Relaxed structures from a DFT study of S on Pd's site in free-standing monolayer PdS2 (pentagonal)

They can include metastable forms and reference structures, such as a clean host or a free molecule. Learned potentials proposed many of the starting structures, and made any amorphous part.

A slab (Pd23S49, charge +2, net moment 2 μB), relaxed in r2SCAN+rVV10:
72
Lattice="16.2222 11.0517 0 -16.2222 11.0517 0 0 0 17" pbc="T T F"
S -13.288 9.464 7.423
S -13.266 11.511 7.406
S -2.714 15.064 7.512
S -6.502 6.724 7.584
S 9.64 6.736 7.612
S -8.14 9.481 7.622
S -2.713 9.514 7.594
S 8.067 9.481 7.626
S -6.564 12.262 7.554
S -1.12 12.309 7.562
S 4.282 12.263 7.569
S 9.684 12.261 7.63
S 8.101 15 7.574
S 2.711 15.087 7.567
S 4.411 17.767 7.562
S -1.105 17.873 7.572
S 2.674 9.505 7.682
S 13.493 9.554 7.72
S -8.204 15.005 7.684
S -2.714 3.972 7.819
S -1.126 6.76 7.776
S 4.204 6.671 7.854
S -1.112 1.281 8.053
Pd -5.974 8.896 8.222
Pd 7.525 11.642 8.246
Pd -3.275 11.683 8.183
Pd 2.133 11.693 8.241
Pd -6.004 14.415 8.2
Pd 4.845 14.42 8.23
Pd -0.559 14.475 8.176
Pd -3.266 17.205 8.191
Pd 2.204 17.273 8.187
Pd -8.643 6.094 8.253
Pd -3.293 6.148 8.343
Pd 7.513 6.11 8.339
Pd -11.257 8.818 8.339
Pd -0.583 8.942 8.323
Pd 4.821 8.872 8.33
Pd 10.219 8.889 8.274
Pd -8.677 11.633 8.332
Pd 10.227 14.418 8.302
Pd -0.561 20.02 8.295
S 2.595 3.935 8.372
Pd 12.914 11.678 8.424
Pd 2.079 6.167 8.608
Pd -0.631 3.452 8.717
Pd 4.775 3.27 8.786
S -5.422 11.065 8.842
S -3.832 13.837 8.794
S 1.581 13.867 8.84
S -5.415 16.562 8.843
S 0.042 16.64 8.797
S 1.657 19.486 8.829
S -5.453 5.536 8.946
S -3.839 8.323 8.908
S 5.374 11.047 8.886
S -0.03 11.12 8.896
S 6.986 13.796 8.882
S 5.43 16.543 8.915
S -3.857 19.318 8.902
S -9.12 8.218 8.986
S 6.984 8.289 8.968
S 1.559 8.378 9.044
S 10.741 11.038 8.96
S -3.89 2.772 9.068
S 5.405 5.484 9.084
S -9.184 13.777 9.074
S -0.125 5.659 9.232
S 16.134 11.006 9.198
S -12.247 12.105 9.164
S -10.603 10.835 9.313
S 1.399 2.857 9.594

A slab (Pd23S49, charge +2, net moment 2 μB), relaxed in r2SCAN+rVV10:
72
Lattice="16.2222 11.0517 0 -16.2222 11.0517 0 0 0 17" pbc="T T F"
S -13.488 9.445 7.665
S 4.251 6.755 7.821
S 9.666 6.766 7.815
S -8.129 9.492 7.813
S -2.716 9.513 7.848
S 2.674 9.526 7.849
S -11.944 12.24 7.779
S -6.545 12.272 7.784
S -1.118 12.28 7.819
S -8.146 15.041 7.767
S -2.713 15.05 7.764
S 2.687 15.045 7.849
S -1.112 17.83 7.801
S 4.319 17.769 7.819
S 2.628 3.989 7.895
S -6.522 6.736 7.895
S -1.13 6.741 7.913
S 8.075 9.517 7.87
S 13.485 9.537 7.89
S 4.277 12.285 7.857
S 9.684 12.285 7.934
S 8.099 15.029 7.92
S -2.699 3.972 8.014
S -1.113 1.23 8.055
Pd 4.801 3.364 8.45
Pd 7.521 6.133 8.446
Pd -11.37 8.884 8.427
S -13.984 11.711 8.43
Pd -8.697 11.661 8.415
Pd -3.276 11.676 8.45
Pd -5.99 14.429 8.402
Pd -3.273 17.198 8.423
Pd -8.679 6.135 8.529
Pd 2.121 6.161 8.523
Pd -5.98 8.903 8.483
Pd -0.572 8.912 8.509
Pd 4.822 8.903 8.492
Pd 10.227 8.902 8.502
Pd 2.125 11.68 8.495
Pd 7.524 11.663 8.53
Pd -0.574 14.444 8.45
Pd 4.831 14.434 8.529
Pd 2.146 17.211 8.459
Pd -0.575 19.98 8.485
Pd -3.274 6.143 8.58
Pd 12.931 11.672 8.608
Pd 10.244 14.431 8.59
Pd -0.551 3.386 8.677
S -9.248 13.815 9.049
S -3.834 13.837 9.048
S -5.424 16.572 9.046
S 1.627 19.414 9.044
S 5.368 5.513 9.086
S -9.233 8.301 9.133
S 6.966 8.275 9.132
S -10.837 11.039 9.093
S -5.432 11.068 9.075
S -0.026 11.073 9.139
S 1.564 13.835 9.137
S -0.005 16.607 9.077
S -3.842 19.326 9.124
S -5.431 5.539 9.212
S -0.018 5.569 9.242
S -3.832 8.316 9.151
S 1.581 8.321 9.168
S 10.774 11.034 9.196
S 5.367 11.054 9.155
S 6.97 13.809 9.185
S 5.389 16.589 9.174
S -3.839 2.766 9.285
S 1.632 2.856 9.308
S 16.097 11.018 9.335

A slab (Pd23S49), relaxed in r2SCAN+rVV10:
72
Lattice="16.2222 11.0517 0 -16.2222 11.0517 0 0 0 17" pbc="T T F"
S -13.52 9.455 7.654
S -11.904 12.27 7.699
S 4.293 17.78 7.749
S -6.524 6.743 7.827
S 9.671 6.766 7.847
S -8.119 9.508 7.754
S -2.721 9.513 7.822
S -6.53 12.286 7.757
S -1.126 12.288 7.797
S 4.28 12.269 7.832
S 2.686 15.037 7.789
S 8.099 15.028 7.848
S -8.138 15.052 7.795
S -2.719 15.062 7.776
S -1.126 17.844 7.808
S 2.614 3.963 7.943
S -1.136 6.749 7.903
S 4.253 6.736 7.873
S 2.677 9.511 7.853
S 8.084 9.513 7.889
S 13.496 9.544 7.911
S 9.686 12.275 7.91
S -1.133 1.244 8.009
S -2.724 3.983 7.956
Pd -8.682 6.139 8.45
Pd -11.379 8.889 8.358
Pd -5.981 8.909 8.442
Pd -8.68 11.661 8.392
Pd -3.277 11.677 8.432
Pd -5.983 14.436 8.423
Pd -0.574 14.448 8.434
Pd 2.135 17.198 8.413
Pd 4.808 3.356 8.461
Pd -3.287 6.15 8.545
Pd 7.525 6.135 8.492
Pd -0.58 8.915 8.501
Pd 4.823 8.894 8.508
Pd 10.232 8.905 8.535
S -14.085 11.672 8.498
Pd 2.125 11.673 8.471
Pd 7.527 11.665 8.526
Pd 4.831 14.428 8.461
Pd 10.234 14.433 8.549
Pd -3.275 17.207 8.455
Pd -0.561 19.987 8.513
Pd 2.115 6.148 8.557
Pd 12.93 11.68 8.602
Pd -0.589 3.401 8.654
S -10.836 11.047 9.004
S 1.63 19.38 9.04
S 5.376 5.502 9.143
S -9.242 8.303 9.053
S -3.843 8.317 9.133
S -5.432 11.071 9.067
S -0.028 11.078 9.114
S 5.373 11.053 9.148
S -9.246 13.805 9.062
S -3.832 13.832 9.062
S 1.57 13.833 9.092
S 6.968 13.825 9.145
S -5.421 16.576 9.102
S -0.008 16.604 9.076
S 5.387 16.588 9.082
S -3.855 2.779 9.249
S -5.445 5.547 9.17
S -0.037 5.569 9.243
S 1.568 8.314 9.168
S 6.967 8.28 9.169
S 10.776 11.051 9.218
S -3.837 19.337 9.165
S 1.562 2.843 9.346
S 16.144 11.061 9.309

A slab (Pd23S49), relaxed in r2SCAN+rVV10:
72
Lattice="16.2222 11.0517 0 -16.2222 11.0517 0 0 0 17" pbc="T T F"
S -13.343 9.446 7.517
S -13.39 11.481 7.476
S -1.131 12.31 7.639
S -2.72 15.07 7.607
S -1.123 17.872 7.634
S -6.514 6.725 7.678
S 9.648 6.737 7.706
S -8.152 9.489 7.709
S -2.725 9.516 7.652
S 2.666 9.512 7.735
S 8.074 9.489 7.714
S -6.578 12.269 7.663
S 4.277 12.271 7.663
S 9.688 12.253 7.731
S 8.098 15.007 7.67
S 2.699 15.086 7.66
S 4.379 17.775 7.653
S -2.701 3.968 7.835
S -1.117 6.748 7.795
S 4.229 6.697 7.827
S 13.508 9.561 7.786
S -8.201 15.003 7.779
S -1.081 1.218 8.084
S 2.599 3.951 8.193
Pd -8.656 6.101 8.345
Pd -5.983 8.894 8.307
Pd 7.525 11.647 8.341
Pd -3.283 11.681 8.266
Pd 2.125 11.694 8.311
Pd -6.006 14.418 8.307
Pd 4.836 14.425 8.321
Pd -0.568 14.473 8.265
Pd -3.273 17.207 8.291
Pd 2.181 17.268 8.279
Pd -3.28 6.143 8.391
Pd 7.511 6.108 8.403
Pd -11.29 8.831 8.401
Pd -0.592 8.935 8.364
Pd 4.814 8.881 8.388
Pd 10.222 8.886 8.366
Pd -8.704 11.642 8.403
Pd 10.235 14.413 8.374
Pd -0.572 20.004 8.426
Pd 12.926 11.685 8.503
Pd 2.105 6.166 8.568
Pd -0.6 3.408 8.671
Pd 4.752 3.3 8.768
S -5.425 11.057 8.93
S -3.833 13.835 8.892
S 1.568 13.861 8.932
S -5.416 16.565 8.948
S 0.016 16.641 8.882
S -5.43 5.522 9.006
S -3.838 8.314 8.965
S 6.966 8.281 9.027
S 5.371 11.049 8.975
S -0.033 11.104 8.956
S 6.979 13.8 8.971
S 5.417 16.551 8.998
S -3.843 19.335 9.009
S 1.622 19.469 8.951
S -3.865 2.783 9.116
S 5.384 5.5 9.107
S -9.157 8.232 9.058
S 1.543 8.359 9.076
S 10.759 11.031 9.052
S -9.219 13.776 9.148
S -0.07 5.599 9.201
S -12.349 12.159 9.183
S -10.673 10.876 9.324
S 16.099 11 9.391
S 1.473 2.86 9.524

A slab (Pd23S49, charge +1, net moment 1 μB), relaxed in r2SCAN+rVV10:
72
Lattice="16.2222 11.0517 0 -16.2222 11.0517 0 0 0 17" pbc="T T F"
S -13.492 9.455 7.68
S -6.525 6.741 7.834
S 4.252 6.753 7.827
S 9.671 6.761 7.819
S -8.124 9.504 7.789
S -2.725 9.517 7.827
S 2.678 9.526 7.836
S 8.081 9.515 7.84
S -11.937 12.24 7.781
S -6.535 12.274 7.781
S -1.131 12.289 7.828
S 4.278 12.281 7.834
S -8.135 15.048 7.78
S -2.725 15.045 7.802
S 2.686 15.045 7.831
S -1.125 17.829 7.829
S 4.314 17.772 7.797
S 2.629 3.985 7.905
S -1.138 6.753 7.876
S 13.484 9.528 7.904
S 9.683 12.282 7.866
S 8.095 15.035 7.851
S -1.121 1.231 8.029
S -2.706 3.97 7.956
Pd -11.369 8.882 8.412
Pd -8.689 11.664 8.416
Pd -5.99 14.43 8.434
Pd 4.802 3.362 8.455
Pd -8.676 6.139 8.485
Pd -3.283 6.142 8.523
Pd 7.524 6.137 8.459
Pd 2.118 6.162 8.515
Pd -5.981 8.903 8.46
Pd -0.579 8.917 8.49
Pd 4.826 8.904 8.478
Pd 10.226 8.907 8.499
S -13.981 11.693 8.461
Pd -3.283 11.675 8.463
Pd 2.125 11.679 8.48
Pd 7.528 11.666 8.493
Pd -0.577 14.445 8.468
Pd 4.834 14.431 8.491
Pd 10.237 14.434 8.528
Pd -3.28 17.197 8.456
Pd 2.145 17.209 8.45
Pd -0.575 19.98 8.499
Pd -0.563 3.392 8.645
Pd 12.924 11.672 8.575
S 5.373 5.512 9.089
S -9.229 8.301 9.106
S -3.838 8.306 9.13
S 1.575 8.322 9.147
S 6.973 8.288 9.13
S -10.825 11.032 9.083
S -5.438 11.063 9.098
S -0.026 11.072 9.128
S 5.378 11.055 9.133
S -9.246 13.816 9.054
S -3.843 13.828 9.093
S 1.569 13.833 9.125
S 6.979 13.818 9.147
S -5.432 16.579 9.093
S 0 16.604 9.088
S 5.399 16.582 9.135
S -3.855 19.328 9.142
S 1.626 19.408 9.052
S -3.854 2.768 9.229
S -5.438 5.542 9.164
S -0.032 5.575 9.202
S 10.762 11.055 9.179
S 1.61 2.86 9.309
S 16.097 11.029 9.32

A slab (Pd23S49, charge +2), relaxed in HSE06:
72
Lattice="16.2796 11.0471 0 -16.2796 11.0471 0 0 0 17" pbc="T T F"
S -13.506 9.427 7.684
S -11.984 12.253 7.832
S -8.155 15.043 7.844
S 2.684 4.008 7.874
S 4.26 6.765 7.904
S 9.697 6.764 7.885
S -8.155 9.499 7.941
S 8.116 9.519 7.948
S -6.585 12.251 7.911
S -2.735 15.008 7.875
S 4.353 17.737 7.924
S -1.129 17.808 7.893
S -1.145 1.236 8.013
S -6.556 6.73 8.005
S -1.152 6.745 8.005
S -2.726 9.501 7.972
S 2.692 9.522 7.964
S 13.526 9.508 7.957
S -1.139 12.263 7.96
S 4.287 12.274 7.979
S 9.711 12.285 8.001
S 2.704 15.021 7.962
S 8.141 15.031 8.038
S -2.703 3.968 8.074
S -14.068 11.82 8.253
Pd 4.838 3.383 8.471
Pd 7.555 6.139 8.514
Pd -11.417 8.877 8.48
Pd -8.748 11.668 8.517
Pd -6.016 14.419 8.496
Pd -3.29 17.174 8.483
Pd 2.164 17.198 8.521
Pd -0.577 19.97 8.461
Pd -8.707 6.138 8.65
Pd 2.128 6.152 8.572
Pd -6.007 8.897 8.597
Pd -0.574 8.901 8.616
Pd 4.847 8.905 8.574
Pd 10.265 8.903 8.572
Pd -3.3 11.663 8.571
Pd 2.132 11.67 8.607
Pd 7.558 11.662 8.616
Pd 12.978 11.658 8.625
Pd -0.586 14.427 8.557
Pd 4.853 14.424 8.632
Pd -0.542 3.371 8.658
Pd -3.29 6.135 8.653
Pd 10.288 14.428 8.671
S 1.624 19.426 9.003
S 5.399 5.517 9.12
S -10.921 11.041 9.146
S -9.287 13.836 9.1
S -5.441 16.573 9.115
S 0.018 16.598 9.105
S 1.673 2.794 9.192
S -9.289 8.314 9.222
S -3.858 8.3 9.246
S 1.585 8.301 9.239
S 6.998 8.282 9.195
S 5.406 11.048 9.237
S 10.823 11.043 9.246
S 16.168 11.028 9.236
S -5.457 11.061 9.199
S -0.021 11.06 9.243
S -3.872 13.824 9.155
S 1.557 13.827 9.227
S -3.866 19.3 9.161
S -3.841 2.748 9.316
S -5.442 5.54 9.301
S -0.015 5.543 9.259
S 6.998 13.807 9.277
S 5.423 16.576 9.271

A slab (Pd23S49, charge -1, net moment 1 μB), relaxed in r2SCAN+rVV10:
72
Lattice="16.2222 11.0517 0 -16.2222 11.0517 0 0 0 17" pbc="T T F"
S -13.352 9.484 7.398
S -13.678 11.4 7.36
S -1.134 12.297 7.606
S 4.277 12.268 7.619
S 8.106 15.021 7.642
S -2.724 15.07 7.598
S 2.702 15.08 7.6
S 4.34 17.808 7.628
S -1.129 17.866 7.611
S -6.519 6.747 7.693
S 9.659 6.732 7.712
S -2.723 9.504 7.663
S 2.67 9.497 7.723
S 8.08 9.493 7.701
S -6.589 12.273 7.728
S 9.694 12.259 7.72
S -1.106 6.732 7.825
S -8.151 9.507 7.782
S 13.511 9.566 7.794
S -2.689 3.957 7.864
S 4.243 6.688 7.879
S -8.2 15 7.868
S -1.067 1.199 8.163
Pd -0.569 14.463 8.227
Pd 2.164 17.248 8.241
S 2.631 3.916 8.336
Pd -8.664 6.113 8.326
Pd -5.978 8.905 8.35
Pd -3.277 11.673 8.269
Pd 2.128 11.685 8.273
Pd 7.528 11.656 8.314
Pd -5.997 14.421 8.35
Pd 4.837 14.425 8.266
Pd -3.271 17.208 8.289
Pd -3.274 6.135 8.408
Pd 7.528 6.122 8.444
Pd -11.326 8.879 8.397
Pd -0.585 8.926 8.366
Pd 4.818 8.885 8.384
Pd 10.226 8.887 8.36
Pd 10.236 14.418 8.366
Pd -0.572 19.984 8.431
Pd -8.704 11.647 8.514
Pd 12.927 11.683 8.531
Pd 2.123 6.152 8.631
Pd -0.596 3.395 8.731
Pd 4.8 3.323 8.928
S -0.026 11.101 8.927
S 5.373 11.059 8.942
S -3.818 13.83 8.896
S 6.976 13.812 8.931
S 1.574 13.854 8.875
S 0.006 16.625 8.854
S 5.394 16.559 8.939
S 1.631 19.433 8.898
S -5.433 5.524 9.005
S -3.829 8.306 8.986
S 6.973 8.3 9.027
S 10.753 11.033 9.047
S -5.41 11.061 8.97
S -5.407 16.573 8.968
S -3.843 19.335 9.008
S -3.871 2.783 9.134
S -9.181 8.227 9.077
S 1.55 8.356 9.078
S 5.414 5.539 9.185
S -0.059 5.588 9.241
S -9.186 13.789 9.275
S -10.692 10.891 9.434
S -12.217 12.247 9.396
S -0.134 22.004 9.456
S 1.451 2.855 9.64

A slab (Pd23S49, charge -1, net moment 1 μB), relaxed in r2SCAN+rVV10:
72
Lattice="16.2222 11.0517 0 -16.2222 11.0517 0 0 0 17" pbc="T T F"
S -12.787 11.894 7.172
S -13.45 9.406 7.779
S -2.723 9.508 7.946
S -1.132 12.291 7.907
S 2.699 15.037 7.904
S -2.724 15.065 7.892
S -1.129 17.842 7.913
S 4.317 17.791 7.918
S -6.524 6.74 7.968
S 9.658 6.746 8.021
S -8.152 9.497 7.988
S -6.576 12.284 7.951
S 4.283 12.257 7.979
S 9.698 12.257 8.041
S 8.104 15.016 7.958
S -2.697 3.978 8.108
S -1.108 6.752 8.112
S 2.676 9.501 8.086
S 8.084 9.5 8.051
S 13.531 9.565 8.058
S -8.194 15.024 8.104
S 4.239 6.718 8.219
S -1.058 1.227 8.313
S 2.602 3.99 8.54
Pd -3.283 11.674 8.546
Pd -0.576 14.451 8.537
Pd 2.143 17.196 8.545
Pd -8.67 6.115 8.607
Pd -11.355 8.854 8.641
Pd -5.988 8.903 8.599
Pd 2.126 11.682 8.621
Pd -6.001 14.426 8.612
Pd 4.837 14.418 8.591
Pd -3.272 17.203 8.58
Pd -3.279 6.147 8.68
Pd 7.528 6.13 8.748
Pd -0.593 8.938 8.68
Pd 10.241 8.894 8.674
Pd -8.697 11.639 8.691
Pd 7.537 11.661 8.666
Pd 10.242 14.419 8.665
Pd -0.552 19.976 8.664
Pd 4.826 8.896 8.751
Pd 12.957 11.69 8.787
Pd -0.595 3.414 8.949
Pd 2.112 6.189 8.956
Pd 4.788 3.344 9.066
S -12.292 12.226 9.068
S -5.426 11.064 9.214
S -3.83 13.827 9.179
S 1.568 13.846 9.203
S -0.009 16.604 9.177
S 5.397 16.566 9.234
S 1.641 19.373 9.187
S -5.431 5.53 9.287
S -9.207 8.248 9.306
S -3.843 8.315 9.261
S -0.041 11.107 9.25
S 5.384 11.068 9.313
S 6.981 13.821 9.267
S -5.409 16.57 9.262
S -3.818 19.34 9.289
S -3.848 2.789 9.393
S 6.985 8.299 9.376
S 1.534 8.38 9.438
S 10.787 11.038 9.352
S 5.413 5.532 9.487
S -0.077 5.594 9.526
S -9.214 13.774 9.451
S 0.004 22.044 9.516
S -10.709 10.901 9.554
S 1.463 2.871 9.828

A slab (Pd23S49, charge -1, net moment 1 μB), relaxed in HSE06:
72
Lattice="16.2796 11.0471 0 -16.2796 11.0471 0 0 0 17" pbc="T T F"
S -12.839 11.821 7.187
S -13.483 9.373 7.835
S -6.593 12.27 8.04
S -1.143 12.284 8.02
S 2.713 15.034 8.026
S -2.723 15.055 7.99
S -1.142 17.829 8.003
S 4.322 17.776 8.03
S -6.554 6.736 8.101
S 9.691 6.746 8.077
S -8.167 9.487 8.1
S -2.729 9.504 8.064
S 8.119 9.505 8.116
S 4.287 12.261 8.079
S 9.719 12.259 8.141
S -8.203 15.017 8.139
S 8.136 15.016 8.082
S -2.71 3.978 8.213
S -1.126 6.747 8.199
S 4.253 6.727 8.228
S 2.688 9.508 8.151
S 13.578 9.561 8.157
S -1.09 1.212 8.412
S 2.62 3.991 8.523
Pd -3.294 11.671 8.644
Pd -0.577 14.446 8.63
Pd -3.287 17.196 8.648
Pd 2.146 17.196 8.641
Pd -8.702 6.117 8.72
Pd -11.392 8.846 8.708
Pd -6.006 8.9 8.705
Pd 10.272 8.893 8.729
Pd -8.721 11.641 8.749
Pd 2.132 11.679 8.702
Pd 7.559 11.659 8.739
Pd -6.019 14.422 8.668
Pd 4.853 14.416 8.692
Pd -0.562 19.967 8.747
Pd -3.29 6.144 8.78
Pd 7.555 6.129 8.762
Pd -0.593 8.929 8.755
Pd 4.842 8.895 8.782
Pd 10.276 14.416 8.764
Pd 12.99 11.685 8.87
Pd 4.804 3.35 9.043
Pd -0.591 3.404 8.995
Pd 2.128 6.182 8.953
S -12.316 12.219 9.063
S -3.853 13.829 9.244
S -0.009 16.602 9.246
S 1.642 19.382 9.243
S -3.86 8.313 9.348
S -5.439 11.065 9.29
S -0.029 11.095 9.32
S 1.564 13.84 9.285
S 6.996 13.813 9.346
S -5.431 16.568 9.297
S 5.42 16.563 9.322
S -3.85 19.331 9.34
S -5.44 5.526 9.381
S -9.251 8.255 9.39
S 6.998 8.29 9.387
S 10.819 11.031 9.412
S 5.406 11.058 9.362
S -3.871 2.789 9.467
S 5.431 5.532 9.46
S -0.042 5.579 9.545
S 1.542 8.365 9.46
S -9.258 13.786 9.453
S -10.751 10.918 9.564
S -0.043 22.025 9.626
S 1.489 2.87 9.813

A slab (Pd23S49, charge +2, net moment 2 μB), relaxed in HSE06:
72
Lattice="16.2796 11.0471 0 -16.2796 11.0471 0 0 0 17" pbc="T T F"
S -13.345 9.425 7.422
S -13.277 11.478 7.386
S -2.721 15.06 7.501
S 4.424 17.742 7.548
S -6.528 6.719 7.606
S 9.665 6.732 7.623
S -8.154 9.478 7.629
S -2.714 9.51 7.599
S 8.1 9.472 7.63
S -6.591 12.253 7.56
S -1.131 12.304 7.551
S 4.289 12.253 7.562
S 9.71 12.26 7.641
S 8.141 14.991 7.583
S 2.722 15.074 7.559
S -1.118 17.866 7.569
S 2.694 9.499 7.67
S 13.525 9.534 7.735
S -8.224 15.003 7.682
S 4.208 6.664 7.848
S -1.144 6.756 7.791
S -2.711 3.971 7.876
S -1.147 1.305 8.151
Pd -8.669 6.087 8.244
Pd -5.99 8.894 8.217
Pd 7.551 11.635 8.232
Pd -3.285 11.681 8.167
Pd 2.139 11.687 8.214
Pd -6.023 14.41 8.182
Pd 4.861 14.408 8.209
Pd -0.565 14.469 8.152
Pd -3.281 17.197 8.183
Pd 2.212 17.255 8.163
Pd 7.537 6.11 8.331
Pd -11.298 8.796 8.311
Pd -0.584 8.942 8.308
Pd 4.839 8.868 8.315
Pd 10.25 8.882 8.268
Pd -8.701 11.628 8.324
Pd 10.264 14.413 8.31
Pd -0.584 20.01 8.295
Pd -3.307 6.149 8.361
Pd 12.945 11.666 8.429
S 2.623 3.96 8.471
Pd 2.073 6.182 8.602
Pd 4.805 3.266 8.772
Pd -0.629 3.479 8.782
S -5.43 11.062 8.815
S -3.85 13.837 8.759
S 1.574 13.86 8.805
S -5.428 16.553 8.817
S 0.049 16.635 8.768
S 1.653 19.478 8.793
S -5.467 5.536 8.944
S -3.856 8.327 8.886
S 7 8.287 8.945
S 5.397 11.042 8.851
S 10.778 11.032 8.936
S -0.023 11.121 8.86
S 7 13.789 8.852
S 5.458 16.529 8.878
S -3.887 19.304 8.903
S -9.166 8.216 8.952
S 1.562 8.39 9.017
S -9.218 13.78 9.045
S -3.915 2.765 9.08
S 5.421 5.484 9.065
S -12.264 12.072 9.115
S 16.212 11.003 9.152
S -0.127 5.694 9.252
S -10.631 10.81 9.272
S 1.413 2.876 9.614

A slab (Pd23S49, charge +1, net moment 1 μB), relaxed in HSE06:
72
Lattice="16.2796 11.0471 0 -16.2796 11.0471 0 0 0 17" pbc="T T F"
S -13.516 9.463 7.681
S 4.256 6.757 7.807
S 9.692 6.759 7.788
S 2.688 9.527 7.849
S 8.11 9.519 7.839
S -12.002 12.21 7.809
S -6.579 12.255 7.795
S -1.144 12.277 7.825
S -8.166 15.036 7.753
S -2.729 15.032 7.764
S -1.132 17.816 7.787
S 4.332 17.767 7.827
S 2.651 4.001 7.878
S -6.555 6.731 7.91
S -1.152 6.742 7.92
S -8.152 9.493 7.852
S -2.729 9.503 7.859
S 13.518 9.515 7.892
S 4.283 12.281 7.855
S 9.705 12.286 7.903
S 2.703 15.048 7.852
S 8.135 15.031 7.918
S -2.699 3.966 8.02
S -1.135 1.23 8.082
Pd 4.816 3.368 8.419
Pd 7.546 6.133 8.413
Pd -11.406 8.877 8.439
S -13.971 11.693 8.428
Pd -8.73 11.661 8.434
Pd -3.298 11.669 8.448
Pd -6.018 14.42 8.389
Pd -0.583 14.439 8.433
Pd -3.295 17.183 8.399
Pd 2.153 17.213 8.439
Pd -8.709 6.135 8.537
Pd 2.128 6.166 8.5
Pd -6.003 8.899 8.497
Pd -0.58 8.911 8.504
Pd 4.84 8.903 8.463
Pd 10.254 8.899 8.47
Pd 2.129 11.68 8.477
Pd 7.549 11.663 8.503
Pd 4.847 14.429 8.508
Pd -0.603 19.965 8.474
Pd -3.292 6.137 8.574
Pd 12.96 11.658 8.575
Pd 10.277 14.427 8.576
Pd -0.545 3.385 8.669
S 5.394 5.512 9.032
S -9.29 13.825 9.018
S -3.866 13.83 9.033
S -5.447 16.569 9.018
S -0.002 16.603 9.037
S 1.614 19.421 9.014
S -9.274 8.298 9.141
S -3.856 8.307 9.144
S 1.577 8.321 9.133
S 6.988 8.28 9.084
S -10.868 11.031 9.105
S 5.397 11.05 9.115
S -5.449 11.067 9.084
S -0.024 11.073 9.105
S 1.556 13.836 9.1
S 5.415 16.578 9.148
S -3.886 19.305 9.089
S -3.866 2.754 9.25
S -5.446 5.538 9.208
S -0.01 5.568 9.205
S 10.802 11.039 9.157
S 6.988 13.809 9.159
S 1.655 2.863 9.272
S 16.112 10.993 9.319

A slab (Pd23S49), relaxed in HSE06:
72
Lattice="16.2796 11.0471 0 -16.2796 11.0471 0 0 0 17" pbc="T T F"
S -13.4 11.454 7.481
S -13.391 9.416 7.559
S -2.729 9.51 7.742
S -6.605 12.263 7.736
S -1.142 12.301 7.723
S -2.724 15.059 7.676
S 2.713 15.075 7.74
S 4.391 17.752 7.709
S -1.14 17.856 7.684
S -6.543 6.719 7.774
S 9.672 6.736 7.785
S -8.167 9.484 7.781
S 2.683 9.512 7.824
S 8.106 9.487 7.813
S 9.708 12.247 7.832
S 4.287 12.263 7.761
S -8.22 14.999 7.84
S 8.131 15 7.769
S -2.714 3.971 7.916
S -1.131 6.745 7.879
S 4.241 6.704 7.892
S 13.551 9.559 7.855
S -1.116 1.218 8.13
S 2.619 3.962 8.214
Pd -3.295 11.677 8.331
Pd -0.572 14.466 8.323
Pd -3.288 17.198 8.338
Pd 2.187 17.259 8.322
Pd -8.686 6.099 8.416
Pd -11.332 8.817 8.428
Pd -6.002 8.891 8.375
Pd -0.593 8.93 8.433
Pd 10.256 8.882 8.436
Pd 7.548 11.643 8.43
Pd 2.132 11.69 8.386
Pd -6.027 14.414 8.361
Pd 4.851 14.417 8.394
Pd -3.291 6.141 8.465
Pd 7.534 6.105 8.459
Pd 4.831 8.88 8.461
Pd -8.732 11.64 8.45
Pd 10.269 14.407 8.455
Pd -0.584 19.998 8.455
Pd 2.116 6.165 8.611
Pd 12.965 11.683 8.564
Pd -0.601 3.403 8.705
Pd 4.764 3.302 8.778
S -3.854 13.833 8.932
S 0.019 16.639 8.91
S -3.86 8.314 9.023
S 5.393 11.045 9.044
S -5.439 11.055 8.974
S -0.027 11.099 9.009
S 6.991 13.799 9.037
S 1.562 13.86 8.982
S 5.44 16.548 9.04
S -5.431 16.559 8.988
S -3.863 19.325 9.046
S 1.625 19.477 8.958
S -5.44 5.52 9.069
S 5.4 5.493 9.131
S -9.205 8.237 9.094
S 6.981 8.273 9.083
S 1.541 8.352 9.122
S 10.801 11.025 9.112
S -3.884 2.785 9.169
S -0.05 5.586 9.233
S -12.384 12.131 9.171
S -9.265 13.776 9.169
S -10.715 10.867 9.326
S 16.151 10.992 9.401
S 1.485 2.856 9.519

A slab (Pd23S49), relaxed in HSE06:
72
Lattice="16.2796 11.0471 0 -16.2796 11.0471 0 0 0 17" pbc="T T F"
S -13.543 9.461 7.699
S -6.555 6.741 7.846
S -8.141 9.501 7.806
S -11.97 12.24 7.754
S -6.559 12.274 7.81
S -8.154 15.038 7.822
S -2.719 15.047 7.83
S 2.702 15.035 7.842
S -1.134 17.825 7.839
S 4.306 17.774 7.796
S -2.717 3.98 7.928
S 2.639 3.964 7.935
S -1.141 6.747 7.901
S 4.266 6.736 7.873
S 9.704 6.753 7.862
S -2.721 9.512 7.857
S 2.696 9.511 7.876
S 8.121 9.505 7.882
S 13.555 9.527 7.908
S -1.136 12.283 7.854
S 4.286 12.266 7.862
S 9.711 12.266 7.89
S 8.131 15.024 7.856
S -1.137 1.228 7.995
Pd -11.409 8.881 8.398
Pd -8.711 11.655 8.423
Pd 2.147 17.198 8.444
Pd 4.823 3.353 8.457
Pd -8.708 6.134 8.466
Pd -3.291 6.142 8.52
Pd 2.127 6.144 8.535
Pd 7.554 6.129 8.485
Pd -5.998 8.901 8.461
Pd -0.578 8.909 8.506
Pd 4.844 8.891 8.502
Pd 10.27 8.899 8.513
S -14.082 11.668 8.496
Pd -3.288 11.67 8.468
Pd 2.135 11.669 8.493
Pd 7.557 11.658 8.506
Pd -6.003 14.426 8.452
Pd -0.573 14.441 8.473
Pd 4.851 14.422 8.48
Pd 10.274 14.423 8.513
Pd -3.286 17.196 8.473
Pd -0.568 19.975 8.518
Pd -0.582 3.391 8.613
Pd 12.977 11.672 8.558
S -10.861 11.037 9.035
S 1.627 19.385 9.046
S -5.445 5.534 9.131
S 5.401 5.5 9.108
S -9.272 8.293 9.074
S -3.857 8.302 9.119
S 1.571 8.304 9.146
S 6.991 8.279 9.134
S 5.407 11.047 9.128
S -5.441 11.059 9.082
S -0.016 11.066 9.123
S -9.289 13.802 9.056
S -3.853 13.825 9.084
S 1.573 13.828 9.109
S 6.996 13.816 9.121
S -5.435 16.572 9.1
S 0.001 16.602 9.086
S 5.42 16.578 9.089
S -3.858 19.334 9.139
S -3.868 2.775 9.181
S -0.023 5.556 9.195
S 10.824 11.048 9.163
S 1.568 2.834 9.301
S 16.194 11.054 9.292
